Relaxed structures from a DFT study of the aqueous cleavage of the Ge-O bond of Ge(GeH3)3-OH (a cluster model of germanium) by F⁻; 3 further explicit waters

They can include metastable forms and fragments. Learned potentials proposed many of the starting structures.

The reactants' complex (1 F, 4 Ge, 16 H and 4 O atoms, charge -1, singlet), relaxed in B3LYP-D4 in a continuum of water:
25
pbc="F F F"
Ge 3.163 -0.452 -1.115
Ge 1.079 -0.366 0.153
Ge 0.34 1.933 0.553
Ge 1.253 -1.661 2.224
O -0.123 -1.194 -0.964
F -2.574 -0.765 -0.258
O -2.786 1.415 -1.628
O -0.582 0.48 -3.143
O -2.712 -0.521 2.317
H 3.56 -1.913 -1.418
H 3.019 0.302 -2.454
H 4.3 0.203 -0.304
H 1.305 2.607 1.553
H -1.081 1.973 1.15
H 0.347 2.752 -0.754
H 1.389 -3.166 1.911
H 2.5 -1.211 3.015
H 0.022 -1.473 3.139
H -1.065 -1.064 -0.651
H -2.479 2.131 -1.053
H -2.732 0.591 -1.061
H -0.313 -0.166 -2.45
H -1.357 0.917 -2.727
H -2.648 -0.615 1.325
H -1.825 -0.737 2.638

The products' complex (1 F, 4 Ge, 16 H and 4 O atoms, charge -1, singlet), relaxed in B3LYP-D4 in a continuum of water:
25
pbc="F F F"
Ge 2.532 1.033 -1.7
Ge 1 -0.228 -0.288
Ge 0.013 -2.277 -1.159
Ge 0.934 0.22 2.103
O 0.058 3.406 0.236
F 2.659 -1.427 0.178
O -2.654 0.295 0.9
O -3.552 -2.271 0.511
O -0.608 0.954 -0.646
H 3.286 0.094 -2.67
H 1.812 2.106 -2.551
H 3.599 1.755 -0.844
H 0.927 -2.911 -2.233
H -0.164 -3.324 -0.035
H -1.375 -2.048 -1.805
H -0.193 1.193 2.525
H 0.733 -1.095 2.891
H 2.275 0.831 2.568
H -0.203 2.508 -0.111
H -1.891 0.541 0.295
H -2.299 0.415 1.794
H -3.196 -1.358 0.643
H -3.013 -2.638 -0.205
H -0.833 0.953 -1.589
H 0.151 3.271 1.191

An intermediate (1 F, 4 Ge, 16 H and 4 O atoms, charge -1, singlet), relaxed in B3LYP-D4 in a continuum of water:
25
pbc="F F F"
Ge 0.2 -2.398 0.041
Ge 0.289 0.019 -0.26
Ge -0.386 1.455 1.581
Ge 1.82 0.912 -1.927
O -1.408 0.217 -1.254
F 2.185 -0.104 0.956
O -1.526 2.83 -1.96
O -3.285 -0.868 0.383
O 2.118 -1.509 3.12
H -0.776 -3.044 -0.969
H 1.588 -3.046 -0.152
H -0.294 -2.758 1.461
H -0.389 0.665 2.907
H -1.799 2.048 1.379
H 0.605 2.629 1.736
H 1.103 1.229 -3.261
H 2.956 -0.091 -2.227
H 2.471 2.219 -1.421
H -1.388 -0.313 -2.066
H -1.498 1.866 -1.718
H -0.671 2.993 -2.384
H -2.768 -1.449 0.96
H -2.612 -0.473 -0.232
H 1.329 -2.064 3.027
H 2.136 -0.965 2.28
